Relaxed structures: P63/mmc Mg(10-11) on C2/c Cu6Sn5(110)

7 cells of Mg(10-11) on 2 of Cu6Sn5(110), with [4-51-3] along [001]; the film is strained by +1.1% and −2.5% in the plane and +0.5% along its normal. The learned potential PET-MAD placed the film on the substrate, for up to three pairs of terminations. DFT then relaxed up to 6 Å on each side of the interface, with the rest of the substrate held and the rest of the film rigid, and the same atoms of each slab alone.

The interface (Cu48Mg70Sn40), relaxed in r2SCAN+rVV10:
158
Lattice="1.2248 9.7472 0 -13.1201 0 0 0 0 35.84" pbc="T T F"
Sn -11.465 4.542 6.544
Sn -4.905 4.542 6.544
Sn -8.296 3.844 6.941
Sn -1.736 3.844 6.941
Sn -10.366 0.705 7.437
Sn -3.806 0.705 7.437
Cu -12.591 2.311 7.508
Cu -6.031 2.311 7.508
Cu -11.816 7.016 7.452
Cu -5.256 7.016 7.452
Sn -5.499 9.491 8.161
Sn 1.061 9.491 8.161
Sn -7.651 6.553 8.258
Sn -1.091 6.553 8.258
Cu -10.444 3.14 8.628
Cu -3.884 3.14 8.628
Cu -9.81 8.087 8.551
Cu -3.249 8.087 8.551
Cu -8.219 1.822 8.697
Cu -1.659 1.822 8.697
Sn -10.869 5.656 9.383
Sn -4.309 5.656 9.383
Cu -7.859 9.215 9.612
Cu -1.299 9.215 9.612
Cu -8.502 4.327 9.71
Cu -1.942 4.327 9.71
Sn -12.731 3.032 10.061
Sn -6.171 3.032 10.061
Cu -8.824 6.902 10.649
Cu -2.264 6.902 10.649
Cu -7.239 0.634 10.834
Cu -0.679 0.634 10.834
Cu -6.614 5.581 10.787
Cu -0.054 5.581 10.787
Sn -9.623 1.972 10.878
Sn -3.063 1.972 10.878
Sn -10.274 9.098 11.004
Sn -3.714 9.098 11.004
Cu -11.091 6.54 11.914
Cu -4.531 6.54 11.914
Sn -6.747 8.043 11.885
Sn -0.187 8.043 11.885
Cu -11.9 1.691 12.211
Cu -5.34 1.691 12.211
Sn -8.845 4.884 12.349
Sn -2.285 4.884 12.349
Sn -12.204 4.381 13.011
Sn -5.66 4.353 12.993
Cu -9.132 7.501 13.182
Cu -2.569 7.497 13.164
Sn -7.752 1.217 13.425
Sn -1.177 1.249 13.417
Cu -3.403 2.726 13.444
Cu -9.972 2.757 13.486
Sn -10.735 0.19 14.18
Sn -4.197 0.156 14.221
Cu -7.216 8.553 14.449
Cu -0.668 8.558 14.447
Sn -11.426 7.182 14.518
Sn -4.847 7.17 14.511
Cu -7.894 3.742 14.553
Cu -1.314 3.745 14.554
Cu -5.691 2.279 14.68
Cu -12.212 2.387 14.696
Cu -13.097 0.051 15.476
Sn -8.375 6.261 15.506
Sn -1.807 6.25 15.508
Cu -5.994 4.933 15.632
Cu -5.275 9.7 15.58
Cu 0.618 4.933 15.7
Sn -3.67 3.55 15.925
Sn -10.127 3.613 16.109
Cu -11.176 1.23 16.709
Cu -6.285 7.361 16.736
Cu 0.281 7.234 16.816
Cu -4.744 1.177 16.866
Sn -6.978 2.727 16.918
Cu -4.137 5.941 16.946
Sn -1.122 9.456 16.875
Sn -7.62 9.58 16.868
Sn -0.319 2.684 17.004
Cu -10.595 6.044 17.017
Sn -10.667 8.637 17.469
Sn -4.02 8.416 17.706
Cu -2.639 2.058 17.782
Cu -2.144 4.735 17.838
Cu -9.253 2.097 18.071
Cu -8.537 7.143 18.16
Mg -6.598 5.33 18.366
Mg 0.493 5.053 18.575
Mg -4.697 3.177 18.969
Mg -1.272 7.353 19.036
Mg -9.435 4.601 19.182
Mg -11.517 2.337 19.268
Mg -0.659 0.269 19.521
Mg -3.819 0.449 19.471
Mg -7.227 1.377 19.511
Mg -6.202 8.001 19.546
Mg -8.698 9.582 19.517
Mg -3.783 5.899 19.688
Mg -11.021 7.21 19.795
Mg -1.756 3.154 19.885
Mg -8.483 6.761 21.324
Mg -6.946 3.988 21.385
Mg -1.209 5.449 21.616
Mg -2.901 8.138 21.643
Mg -9.621 2.41 21.735
Mg -5.504 1.219 21.83
Mg -10.265 9.547 21.837
Mg 0.289 2.561 21.854
Mg -11.207 5.155 21.926
Mg 0.225 8.03 22.035
Mg -2.42 1.041 22.119
Mg -3.905 3.858 22.085
Mg -6.996 9.409 22.117
Mg -5.501 6.598 22.155
Mg -0.086 0.54 24.106
Mg -7.408 1.932 24.106
Mg -1.61 3.325 24.106
Mg -8.932 4.717 24.106
Mg -3.134 6.11 24.106
Mg -10.457 7.502 24.106
Mg -4.659 8.895 24.106
Mg -10.104 0.441 24.51
Mg -4.306 1.834 24.51
Mg -11.628 3.226 24.51
Mg -5.831 4.619 24.51
Mg -0.033 6.011 24.51
Mg -7.355 7.404 24.51
Mg -1.557 8.796 24.51
Mg -1.94 1.331 26.525
Mg -9.262 2.724 26.525
Mg -3.464 4.116 26.525
Mg -10.786 5.508 26.525
Mg -4.988 6.901 26.525
Mg 0.809 8.293 26.525
Mg -6.513 9.686 26.525
Mg -11.953 1.233 26.954
Mg -6.155 2.626 26.954
Mg -0.357 4.018 26.954
Mg -7.679 5.411 26.954
Mg -1.882 6.803 26.954
Mg -9.204 8.196 26.954
Mg -3.406 9.588 26.954
Mg -9.584 0.732 28.98
Mg -3.787 2.125 28.98
Mg -11.109 3.517 28.98
Mg -5.311 4.91 28.98
Mg 0.487 6.302 28.98
Mg -6.835 7.695 28.98
Mg -1.037 9.087 28.98
Mg -6.498 0.618 29.361
Mg -0.7 2.011 29.361
Mg -8.022 3.403 29.361
Mg -2.224 4.795 29.361
Mg -9.547 6.188 29.361
Mg -3.749 7.58 29.361
Mg -11.071 8.973 29.361

The strained slab of P63/mmc Mg(10-11) alone (Mg70), relaxed in r2SCAN+rVV10:
70
Lattice="1.2248 9.7472 0 -13.1201 0 0 0 0 24" pbc="T T F"
Mg -3.666 0.391 6.95
Mg -10.988 1.783 6.95
Mg -5.19 3.175 6.95
Mg -12.512 4.568 6.95
Mg -6.715 5.96 6.95
Mg -0.917 7.353 6.95
Mg -8.239 8.745 6.95
Mg -0.582 0.271 7.315
Mg -7.904 1.663 7.315
Mg -2.107 3.055 7.315
Mg -9.429 4.448 7.315
Mg -3.631 5.84 7.315
Mg -10.953 7.233 7.315
Mg -5.155 8.625 7.315
Mg -5.545 1.161 9.35
Mg 0.253 2.553 9.35
Mg -7.069 3.946 9.35
Mg -1.271 5.338 9.35
Mg -8.594 6.731 9.35
Mg -2.796 8.123 9.35
Mg -10.118 9.516 9.35
Mg -2.443 1.058 9.785
Mg -9.765 2.451 9.785
Mg -3.967 3.843 9.785
Mg -11.29 5.236 9.785
Mg -5.492 6.628 9.785
Mg 0.306 8.021 9.785
Mg -7.016 9.413 9.785
Mg -0.087 0.55 11.795
Mg -7.409 1.943 11.795
Mg -1.611 3.335 11.795
Mg -8.934 4.728 11.795
Mg -3.136 6.12 11.795
Mg -10.458 7.513 11.795
Mg -4.66 8.905 11.795
Mg -10.106 0.452 12.199
Mg -4.308 1.844 12.199
Mg -11.63 3.237 12.199
Mg -5.832 4.629 12.199
Mg -0.034 6.022 12.199
Mg -7.356 7.414 12.199
Mg -1.559 8.806 12.199
Mg -1.941 1.341 14.215
Mg -9.264 2.734 14.215
Mg -3.466 4.126 14.215
Mg -10.788 5.519 14.215
Mg -4.99 6.911 14.215
Mg 0.808 8.304 14.215
Mg -6.514 9.696 14.215
Mg -11.954 1.244 14.643
Mg -6.157 2.636 14.643
Mg -0.359 4.029 14.643
Mg -7.681 5.421 14.643
Mg -1.883 6.814 14.643
Mg -9.205 8.206 14.643
Mg -3.408 9.598 14.643
Mg -9.586 0.743 16.67
Mg -3.788 2.135 16.67
Mg -11.11 3.528 16.67
Mg -5.312 4.92 16.67
Mg 0.485 6.313 16.67
Mg -6.837 7.705 16.67
Mg -1.039 9.098 16.67
Mg -6.5 0.628 17.05
Mg -0.702 2.021 17.05
Mg -8.024 3.413 17.05
Mg -2.226 4.806 17.05
Mg -9.548 6.198 17.05
Mg -3.75 7.591 17.05
Mg -11.073 8.983 17.05

The interface (Cu48Mg70Sn40), relaxed in r2SCAN+rVV10:
158
Lattice="1.2248 9.7472 0 -13.1201 0 0 0 0 35.84" pbc="T T F"
Cu -8.027 1.294 6.586
Cu -1.467 1.294 6.586
Sn -11.456 4.535 6.642
Sn -4.896 4.535 6.642
Sn -8.319 3.888 7.019
Sn -1.758 3.888 7.019
Sn -10.35 0.675 7.501
Sn -3.79 0.675 7.501
Cu -11.776 6.986 7.54
Cu -5.216 6.986 7.54
Cu -12.538 2.291 7.57
Cu -5.978 2.291 7.57
Sn -5.511 9.449 8.244
Sn 1.049 9.449 8.244
Sn -7.627 6.593 8.351
Sn -1.067 6.593 8.351
Cu -10.428 3.119 8.729
Cu -3.868 3.119 8.729
Cu -9.807 8.097 8.668
Cu -3.247 8.097 8.668
Cu -8.18 1.876 8.953
Cu -1.62 1.876 8.953
Sn -10.857 5.643 9.496
Sn -4.296 5.643 9.496
Cu -8.482 4.334 9.806
Cu -1.922 4.334 9.806
Cu -7.892 9.258 9.752
Cu -1.332 9.258 9.752
Sn -12.688 3.04 10.162
Sn -6.128 3.04 10.162
Cu -8.814 6.889 10.747
Cu -2.254 6.889 10.747
Cu -7.203 0.614 10.929
Cu -0.643 0.614 10.929
Cu -6.604 5.586 10.88
Cu -0.044 5.586 10.88
Sn -9.635 1.982 11.029
Sn -3.075 1.982 11.029
Sn -10.259 9.072 11.169
Sn -3.699 9.072 11.169
Cu -11.091 6.54 12.028
Cu -4.531 6.54 12.028
Sn -6.747 8.043 11.999
Sn -0.187 8.043 11.999
Cu -11.9 1.691 12.325
Cu -5.34 1.691 12.325
Sn -8.845 4.884 12.463
Sn -2.285 4.884 12.463
Sn -12.207 4.358 13.102
Sn -5.656 4.374 13.125
Cu -9.157 7.573 13.216
Cu -2.566 7.488 13.307
Sn -1.161 1.219 13.542
Sn -7.743 1.268 13.5
Cu -9.967 2.756 13.608
Cu -3.393 2.764 13.59
Sn -4.123 0.191 14.249
Sn -10.736 0.18 14.35
Cu -7.203 8.575 14.549
Sn -4.88 7.112 14.649
Sn -11.434 7.161 14.608
Cu -0.645 8.555 14.599
Cu -7.904 3.711 14.733
Cu -1.334 3.732 14.692
Cu -12.194 2.323 14.805
Cu -5.63 2.404 14.806
Sn -8.346 6.325 15.375
Cu -6.497 0.057 15.483
Sn -1.782 6.238 15.602
Cu -12.503 4.87 15.748
Cu -11.827 9.717 15.699
Cu -5.968 4.835 15.857
Sn -10.163 3.422 16.294
Sn -3.541 3.472 16.319
Cu -4.58 1.123 16.742
Cu 0.262 7.408 16.848
Cu -11.182 1.11 16.949
Cu -10.601 5.936 16.887
Sn -0.478 2.601 16.978
Cu -6.347 7.055 16.958
Sn -7.528 9.585 16.98
Sn -6.962 2.47 17.092
Cu -4.041 5.924 17.109
Sn -0.997 9.737 17.074
Sn -4.13 8.524 17.434
Cu -8.29 4.938 17.546
Sn -10.512 8.351 17.765
Cu -1.996 7.047 18.203
Mg -0.029 5.339 18.462
Mg -6.014 4.865 18.81
Mg -7.786 7.324 19.103
Mg -4.653 2.204 19.177
Mg -11.642 2.914 19.173
Mg -2.888 4.634 19.316
Mg -10.246 0.398 19.416
Mg -8.588 3.098 19.529
Mg -10.305 5.722 19.544
Mg -7.105 0.267 19.558
Mg -1.415 1.702 19.592
Mg 0.395 8.173 19.569
Mg -2.301 9.284 19.572
Mg -4.544 7.183 19.823
Mg -2.006 6.758 21.379
Mg -0.571 3.94 21.512
Mg -12.287 1.089 21.639
Mg -7.919 5.345 21.568
Mg -9.594 8.066 21.558
Mg -6.442 2.606 21.656
Mg -3.299 2.446 21.945
Mg -3.843 9.568 21.851
Mg -9.105 1.051 22.041
Mg -10.611 3.79 21.997
Mg -4.804 5.178 21.966
Mg -6.481 7.996 22.012
Mg -12.159 6.543 22.064
Mg -0.62 9.412 22.129
Mg -6.793 0.518 24.065
Mg -0.995 1.91 24.065
Mg -8.318 3.303 24.065
Mg -2.52 4.695 24.065
Mg -9.842 6.088 24.065
Mg -4.044 7.48 24.065
Mg -11.366 8.873 24.065
Mg -3.692 0.419 24.469
Mg -11.014 1.812 24.469
Mg -5.216 3.204 24.469
Mg -12.538 4.597 24.469
Mg -6.74 5.989 24.469
Mg -0.942 7.382 24.469
Mg -8.265 8.774 24.469
Mg -8.647 1.309 26.485
Mg -2.849 2.702 26.485
Mg -10.172 4.094 26.485
Mg -4.374 5.487 26.485
Mg -11.696 6.879 26.485
Mg -5.898 8.271 26.485
Mg -0.1 9.664 26.485
Mg -5.541 1.211 26.913
Mg 0.257 2.604 26.913
Mg -7.065 3.996 26.913
Mg -1.267 5.389 26.913
Mg -8.589 6.781 26.913
Mg -2.791 8.174 26.913
Mg -10.114 9.566 26.913
Mg -3.172 0.71 28.939
Mg -10.494 2.103 28.939
Mg -4.696 3.495 28.939
Mg -12.019 4.888 28.939
Mg -6.221 6.28 28.939
Mg -0.423 7.673 28.939
Mg -7.745 9.065 28.939
Mg -0.086 0.596 29.32
Mg -7.408 1.988 29.32
Mg -1.61 3.381 29.32
Mg -8.932 4.774 29.32
Mg -3.134 6.166 29.32
Mg -10.456 7.558 29.32
Mg -4.659 8.951 29.32

The interface (Cu48Mg70Sn40), relaxed in r2SCAN+rVV10:
158
Lattice="1.2248 9.7472 0 -13.1201 0 0 0 0 35.84" pbc="T T F"
Sn -12.772 0.147 6.511
Sn -6.212 0.147 6.511
Cu -8.423 1.496 6.722
Cu -1.863 1.496 6.722
Cu -7.968 6.567 6.656
Cu -1.408 6.567 6.656
Sn -10.339 6.023 7.282
Sn -3.779 6.023 7.282
Sn -8.22 8.961 7.251
Sn -1.66 8.961 7.251
Cu -5.893 7.618 7.578
Cu 0.667 7.618 7.578
Cu -10.747 1.409 7.72
Cu -4.187 1.409 7.72
Cu -6.405 2.56 7.653
Cu 0.156 2.56 7.653
Sn -6.81 5.062 8.264
Sn -0.25 5.062 8.264
Cu -11.069 3.784 8.699
Cu -4.509 3.784 8.699
Cu -10.469 8.658 8.726
Cu -3.909 8.658 8.726
Sn -8.726 2.57 9.021
Sn -2.166 2.57 9.021
Cu -11.406 6.381 9.67
Cu -4.846 6.381 9.67
Cu -9.173 5.075 9.752
Cu -2.613 5.075 9.752
Cu -9.783 0.122 9.875
Cu -3.223 0.122 9.875
Sn -12.157 1.404 9.904
Sn -5.597 1.404 9.904
Sn -6.299 8.568 10.07
Sn 0.261 8.568 10.07
Cu -7.074 6 10.852
Cu -0.514 6 10.852
Sn -9.301 7.501 10.888
Sn -2.741 7.501 10.888
Cu -7.914 1.222 11.201
Cu -1.354 1.222 11.201
Sn -11.414 4.382 11.357
Sn -4.854 4.382 11.357
Sn -8.187 3.86 11.993
Sn -1.627 3.86 11.993
Cu -11.692 7.053 12.131
Cu -5.132 7.053 12.131
Cu -12.515 2.2 12.438
Cu -5.96 2.208 12.447
Sn -10.279 0.709 12.467
Sn -3.731 0.708 12.476
Sn -5.537 9.425 13.342
Sn 0.985 9.412 13.341
Sn -0.864 6.74 13.418
Sn -7.417 6.757 13.397
Cu -9.815 8.127 13.471
Cu -3.242 8.117 13.465
Cu -10.429 3.182 13.565
Cu -3.883 3.217 13.571
Cu -1.681 1.84 13.731
Cu -8.249 1.843 13.762
Sn -10.868 5.722 14.247
Sn -4.311 5.753 14.284
Cu -8.506 4.362 14.627
Cu -1.921 4.358 14.61
Cu -7.913 9.254 14.69
Cu -1.403 9.261 14.74
Sn -12.67 2.943 15.007
Sn -6.145 3.004 15.002
Cu -8.828 6.994 15.552
Cu -2.299 6.958 15.571
Cu 0.01 5.54 15.687
Cu -6.607 5.653 15.666
Cu -7.222 0.655 15.846
Cu -0.744 0.676 15.911
Sn -3.006 2.127 16.042
Sn -10.326 9.054 16.118
Sn -9.451 2.079 16.208
Sn -3.735 9.083 16.337
Cu -11.055 6.575 16.766
Cu -4.451 6.583 16.834
Sn -0.206 7.98 16.827
Sn -6.797 8.073 16.981
Cu -11.935 1.58 17.235
Cu -5.369 1.776 17.243
Sn -2.082 4.908 17.23
Sn -8.817 5.025 17.211
Sn -11.909 4.163 17.729
Sn -5.557 4.404 17.671
Mg -1.457 2.094 18.621
Mg -7.403 0.734 18.706
Mg -11.914 9.115 19.047
Mg -4.76 7.661 19.269
Mg -8.837 8.97 19.341
Mg -4.294 0.599 19.448
Mg -9.088 3.225 19.36
Mg -10.601 6.29 19.391
Mg -1.595 7.529 19.476
Mg -3.425 4.877 19.642
Mg -7.426 5.997 19.685
Mg -11.779 1.964 19.852
Mg -6.001 3.086 20.023
Mg -0.361 4.743 19.987
Mg -1.99 0.056 21.539
Mg -6.634 8.37 21.629
Mg -9.319 1.327 21.657
Mg -3.539 2.74 21.741
Mg 0.644 7.041 21.729
Mg -10.912 4.212 21.751
Mg -5.199 5.61 21.826
Mg -3.457 8.264 22.024
Mg -9.296 6.892 22.082
Mg -10.809 9.612 22.082
Mg -6.254 1.181 22.17
Mg -0.501 2.676 22.162
Mg -7.861 4.051 22.189
Mg -2.059 5.512 22.254
Mg -3.93 0.769 24.165
Mg -11.252 2.162 24.165
Mg -5.454 3.554 24.165
Mg 0.344 4.947 24.165
Mg -6.978 6.339 24.165
Mg -1.181 7.732 24.165
Mg -8.503 9.124 24.165
Mg -0.828 0.671 24.569
Mg -8.15 2.063 24.569
Mg -2.352 3.456 24.569
Mg -9.675 4.848 24.569
Mg -3.877 6.241 24.569
Mg -11.199 7.633 24.569
Mg -5.401 9.026 24.569
Mg -11.582 0.168 26.585
Mg -5.784 1.561 26.585
Mg 0.014 2.953 26.585
Mg -7.308 4.346 26.585
Mg -1.51 5.738 26.585
Mg -8.832 7.13 26.585
Mg -3.035 8.523 26.585
Mg -8.475 0.07 27.013
Mg -2.677 1.463 27.013
Mg -9.999 2.855 27.013
Mg -4.201 4.248 27.013
Mg -11.524 5.64 27.013
Mg -5.726 7.033 27.013
Mg 0.072 8.425 27.013
Mg -0.308 0.962 29.04
Mg -7.631 2.354 29.04
Mg -1.833 3.747 29.04
Mg -9.155 5.139 29.04
Mg -3.357 6.532 29.04
Mg -10.679 7.924 29.04
Mg -4.881 9.317 29.04
Mg -10.342 0.848 29.42
Mg -4.544 2.24 29.42
Mg -11.866 3.633 29.42
Mg -6.069 5.025 29.42
Mg -0.271 6.418 29.42
Mg -7.593 7.81 29.42
Mg -1.795 9.203 29.42
